Relaxed structures from a DFT study of the CsCl-type RhAl(110) / 7 atomic planes of N-terminated rock-salt TaN(111) / CsCl-type RhAl(110) junction

They can include metastable forms and reference structures, such as a clean host or a free molecule. Learned potentials proposed many of the starting structures, and made any amorphous part.

One of the parted halves (40 Al and 40 Rh atoms), relaxed in r2SCAN with the first 32 atoms held:
80
Lattice="6.044 0 0 0 16.6176 0 0 0 41" pbc="T T F"
Rh 0.026 0.457 32.316
Rh 3.048 0.457 32.316
Al 1.537 2.534 32.316
Al 4.559 2.534 32.316
Rh 0.026 4.612 32.316
Rh 3.048 4.612 32.316
Al 1.537 6.689 32.316
Al 4.559 6.689 32.316
Rh 0.026 8.766 32.316
Rh 3.048 8.766 32.316
Al 1.537 10.843 32.316
Al 4.559 10.843 32.316
Rh 0.026 12.92 32.316
Rh 3.048 12.92 32.316
Al 1.537 14.998 32.316
Al 4.559 14.998 32.316
Al 1.537 0.457 34.419
Al 4.559 0.457 34.419
Rh 0.026 2.534 34.419
Rh 3.048 2.534 34.419
Al 1.537 4.612 34.419
Al 4.559 4.612 34.419
Rh 0.026 6.689 34.419
Rh 3.048 6.689 34.419
Al 1.537 8.766 34.419
Al 4.559 8.766 34.419
Rh 0.026 10.843 34.419
Rh 3.048 10.843 34.419
Al 1.537 12.92 34.419
Al 4.559 12.92 34.419
Rh 0.026 14.998 34.419
Rh 3.048 14.998 34.419
Al 1.537 0.456 25.933
Al 4.559 0.456 25.932
Al 1.537 4.61 25.933
Al 4.559 4.61 25.933
Al 1.537 8.765 25.933
Al 4.559 8.765 25.933
Al 1.537 12.919 25.933
Al 4.559 12.919 25.932
Rh 0.026 2.533 26.095
Rh 3.048 2.533 26.095
Rh 0.026 6.687 26.095
Rh 3.048 6.688 26.095
Rh 0.026 10.843 26.095
Rh 3.048 10.842 26.095
Rh 0.026 14.996 26.094
Rh 3.048 14.997 26.095
Al 1.537 2.533 28.083
Al 4.559 2.533 28.083
Al 1.538 6.688 28.084
Al 4.559 6.688 28.084
Al 1.537 10.842 28.084
Al 4.559 10.842 28.084
Al 1.537 14.997 28.083
Al 4.559 14.997 28.083
Rh 0.026 0.456 28.153
Rh 3.048 0.456 28.153
Rh 0.026 4.611 28.153
Rh 3.048 4.611 28.153
Rh 0.026 8.765 28.153
Rh 3.048 8.765 28.153
Rh 0.026 12.92 28.153
Rh 3.048 12.919 28.153
Al 1.537 0.457 30.214
Al 4.559 0.457 30.214
Rh 0.026 2.534 30.224
Rh 3.048 2.534 30.224
Al 1.537 4.611 30.214
Al 4.559 4.611 30.214
Rh 0.026 6.688 30.224
Rh 3.048 6.688 30.224
Al 1.537 8.766 30.214
Al 4.559 8.766 30.214
Rh 0.026 10.843 30.224
Rh 3.048 10.843 30.224
Al 1.537 12.92 30.214
Al 4.559 12.92 30.214
Rh 0.026 14.997 30.224
Rh 3.048 14.997 30.224
